Relaxed point defects in InTe (P2/m)

Each is one defect in a periodic cell, named by the atoms that it adds and removes. Nearby atoms may have rearranged, and its site needn't be the most stable one. Unless it was free, the lattice is the bulk crystal's, which may come from another functional.

Te in place of one In atom (In23Te25, charge -3), relaxed in r2SCAN+rVV10:
48
Lattice="0.3698 0 -10.0164 0 -12.9031 0 -13.4621 0 0.0268" pbc="T T T"
Te -9.47 -0.029 -9.771
Te -9.477 -8.611 -9.738
Te -9.449 -4.35 -9.515
In -12.249 -12.86 -8.957
In -12.259 -8.694 -8.929
In -12.207 -4.333 -8.82
In -8.537 -10.776 -8.2
Te -5.735 -10.748 -7.966
Te -5.942 -6.481 -7.969
Te -5.941 -2.139 -7.975
In -8.756 -2.063 -7.909
In -8.761 -6.604 -7.84
Te -12.961 -10.788 -7.265
Te -12.87 -2.112 -7.151
Te -12.862 -6.531 -7.12
Te -2.806 -8.574 -6.052
In -5.743 -4.308 -6.095
Te -2.852 -4.3 -6.112
In -5.765 -12.899 -6.032
In -5.716 -8.594 -6.011
Te -2.857 -0.034 -6.03
Te -9.406 -10.663 -5.652
In -10.386 -1.892 -5.678
In -10.396 -6.72 -5.606
In -2.73 -10.744 -4.242
In -2.78 -6.406 -4.221
Te -10.24 -4.282 -4.152
In -2.811 -2.2 -4.203
In -7.777 -12.653 -4.007
In -7.723 -8.779 -3.967
In -7.411 -4.292 -3.791
Te -10.42 -0.474 -3.314
Te -10.382 -8.084 -3.208
Te -0.129 -10.763 -3.101
Te -0.201 -6.383 -3.035
Te -0.222 -2.242 -3.038
In -4.34 -10.745 -2.006
Te -7.1 -6.466 -1.995
In -4.343 -6.392 -1.957
Te -7.13 -2.092 -2.019
Te -7.129 -10.74 -1.928
In -4.375 -2.184 -1.938
In -0.676 -8.599 -1.276
In -0.684 -0.018 -1.288
In -0.72 -4.311 -1.124
Te -3.423 -12.898 -0.352
Te -3.427 -8.584 -0.356
Te -3.456 -4.289 -0.233

Te in place of one In atom (In23Te25, charge -5), relaxed in r2SCAN+rVV10:
48
Lattice="0.3698 0 -10.0164 0 -12.9031 0 -13.4621 0 0.0268" pbc="T T T"
Te -9.501 -0.15 -9.787
Te -9.515 -8.608 -9.717
Te -9.43 -4.482 -9.431
In -12.251 -0.016 -8.967
In -12.278 -8.697 -8.918
In -12.183 -4.372 -8.841
Te -5.7 -11.08 -8.434
In -8.454 -10.851 -8.352
Te -5.951 -2.411 -7.892
In -8.736 -2.164 -7.926
Te -5.95 -6.859 -7.675
In -8.752 -6.775 -7.639
Te -13.005 -10.833 -7.312
Te -12.916 -6.522 -7.134
Te -12.847 -2.16 -7.146
In -5.785 -12.889 -6.229
Te -2.588 -8.615 -6.137
Te -2.929 -4.356 -6.069
In -5.831 -4.585 -5.968
Te -2.89 -0.062 -6.026
Te -9.24 -10.158 -5.863
In -5.746 -9.3 -5.757
In -10.322 -1.99 -5.682
In -10.495 -6.8 -5.479
In -7.772 -12.136 -4.309
In -2.73 -10.704 -4.288
In -2.926 -6.554 -4.28
In -2.826 -2.234 -4.189
Te -10.252 -4.293 -4.042
In -7.638 -7.978 -3.769
In -7.408 -4.239 -3.612
Te -10.311 -0.27 -3.559
Te -0.113 -10.765 -3.093
Te -10.504 -8.138 -3.057
Te -0.341 -6.363 -3.082
Te -0.185 -2.225 -3.086
Te -7.092 -1.804 -2.188
In -4.398 -10.686 -2.081
Te -7.172 -10.483 -2.04
In -4.384 -6.398 -1.926
In -4.388 -2.172 -1.924
Te -7.078 -6.043 -1.433
In -0.65 -8.578 -1.303
In -0.669 -0.027 -1.313
In -0.688 -4.287 -1.159
Te -3.395 -12.856 -0.429
Te -3.414 -8.586 -0.361
Te -3.399 -4.271 -0.241

Te in place of one In atom (In23Te25, charge +2, atomic moments summing to 0.6 μB), relaxed in r2SCAN+rVV10:
48
Lattice="0.3698 0 -10.0164 0 -12.9031 0 -13.4621 0 0.0268" pbc="T T T"
Te -9.549 -8.45 -9.797
Te -9.565 -4.282 -9.754
Te -9.518 -0.142 -9.736
In -12.279 -8.471 -8.898
In -12.317 -4.296 -8.874
In -12.273 -0.133 -8.887
Te -8.731 -10.741 -8.179
Te -5.889 -10.773 -7.98
Te -5.916 -6.45 -8.044
In -8.712 -6.356 -7.99
Te -5.904 -2.165 -8.039
In -8.693 -2.254 -7.946
Te -12.88 -10.749 -7.257
Te -12.918 -6.428 -7.035
Te -12.907 -2.169 -7.02
Te -2.826 -12.9 -6.113
Te -2.826 -8.595 -6.125
In -5.689 -8.541 -6.125
In -5.672 -4.307 -6.139
Te -2.816 -4.296 -6.101
In -5.686 -0.076 -6.108
In -10.366 -6.409 -5.788
In -10.364 -2.209 -5.765
In -11.322 -10.761 -4.957
In -2.811 -10.739 -4.289
In -2.768 -6.437 -4.256
In -2.775 -2.15 -4.247
Te -10.239 -4.313 -3.894
In -7.358 -4.308 -3.857
In -7.318 -12.893 -3.816
In -7.313 -8.626 -3.824
Te -10.198 -8.481 -3.844
Te -10.2 -0.129 -3.828
Te -0.221 -10.75 -2.981
Te -0.19 -6.415 -3.015
Te -0.193 -2.181 -3.015
In -4.283 -10.75 -1.956
Te -7.133 -6.453 -1.975
In -4.319 -6.449 -1.976
Te -7.137 -2.158 -1.969
In -4.324 -2.155 -1.967
Te -7.106 -10.752 -1.943
In -0.767 -8.509 -1.201
In -0.812 -4.295 -1.177
In -0.759 -0.084 -1.198
Te -3.481 -8.593 -0.283
Te -3.534 -4.301 -0.275
Te -3.471 0 -0.285

Te in place of one In atom (In23Te25, charge -2, atomic moments summing to 0.6 μB), relaxed in r2SCAN+rVV10:
48
Lattice="0.3698 0 -10.0164 0 -12.9031 0 -13.4621 0 0.0268" pbc="T T T"
Te -9.524 -0.041 -9.773
Te -9.514 -8.637 -9.7
Te -9.484 -4.348 -9.623
In -12.29 -12.85 -8.902
In -12.298 -8.686 -8.882
In -12.236 -4.325 -8.842
In -8.643 -10.817 -8.137
Te -5.818 -10.754 -7.99
Te -5.948 -6.487 -7.978
Te -5.925 -2.151 -8
In -8.737 -2.109 -7.992
In -8.768 -6.543 -7.915
Te -12.984 -10.774 -7.207
Te -12.876 -6.495 -7.098
Te -12.873 -2.13 -7.122
In -5.756 -8.616 -6.051
In -5.733 -4.31 -6.116
Te -2.853 -4.296 -6.099
In -5.716 0.001 -6.088
Te -2.861 -8.592 -6.048
Te -2.832 -0.021 -6.048
In -10.346 -2.023 -5.756
In -10.376 -6.618 -5.665
Te -9.456 -10.719 -5.532
In -2.749 -10.754 -4.223
In -2.774 -6.42 -4.227
In -2.793 -2.175 -4.211
Te -10.236 -4.273 -4.057
In -7.569 -12.753 -3.929
In -7.605 -8.712 -3.874
In -7.386 -4.304 -3.808
Te -10.376 -0.294 -3.59
Te -10.343 -8.148 -3.364
Te -0.156 -10.75 -3.059
Te -0.194 -6.4 -3.03
Te -0.205 -2.202 -3.02
In -4.324 -10.749 -1.961
Te -7.081 -6.446 -1.965
Te -7.118 -2.117 -1.999
Te -7.121 -10.755 -1.903
In -4.314 -6.406 -1.95
In -4.341 -2.164 -1.932
In -0.698 -8.585 -1.237
In -0.709 -0.004 -1.241
In -0.73 -4.303 -1.149
Te -3.448 -12.901 -0.298
Te -3.446 -8.582 -0.318
Te -3.462 -4.284 -0.238

Te in place of one In atom (In23Te25, charge -4, atomic moments summing to 0.6 μB), relaxed in r2SCAN+rVV10:
48
Lattice="0.3698 0 -10.0164 0 -12.9031 0 -13.4621 0 0.0268" pbc="T T T"
Te -9.473 -8.624 -9.686
Te -9.467 -0.038 -9.745
Te -9.418 -4.386 -9.445
In -12.248 -12.881 -8.961
In -12.256 -8.689 -8.925
In -12.192 -4.355 -8.832
In -8.514 -10.793 -8.158
Te -5.723 -10.79 -8.006
Te -5.931 -2.176 -8.01
Te -5.922 -6.552 -7.946
In -8.738 -2.065 -7.873
In -8.736 -6.65 -7.749
Te -13.029 -10.799 -7.305
Te -12.85 -2.13 -7.152
Te -12.856 -6.533 -7.115
Te -2.648 -8.558 -6.115
In -5.755 -4.339 -6.127
Te -2.858 -4.282 -6.141
Te -2.797 -0.008 -6.073
In -5.737 -0.022 -6.031
In -5.617 -8.678 -5.936
Te -9.496 -10.605 -5.655
In -10.379 -1.905 -5.642
In -10.415 -6.845 -5.537
In -2.708 -10.709 -4.283
In -2.793 -6.414 -4.273
Te -10.234 -4.323 -4.161
In -2.816 -2.168 -4.244
In -7.822 -12.571 -4.016
In -7.773 -8.73 -3.932
In -7.404 -4.279 -3.797
Te -10.464 -0.475 -3.29
Te -0.119 -10.749 -3.092
Te -10.47 -8.108 -3.072
Te -0.232 -6.347 -3.051
Te -0.233 -2.239 -3.052
In -4.358 -10.703 -2.061
In -4.363 -6.404 -2.005
In -4.397 -2.151 -1.986
Te -7.149 -2.054 -2.044
Te -7.13 -10.708 -1.88
Te -7.112 -6.409 -1.947
In -0.65 -8.566 -1.29
In -0.678 -0.016 -1.303
In -0.739 -4.291 -1.124
Te -3.43 -12.868 -0.402
Te -3.415 -8.565 -0.386
Te -3.483 -4.275 -0.287
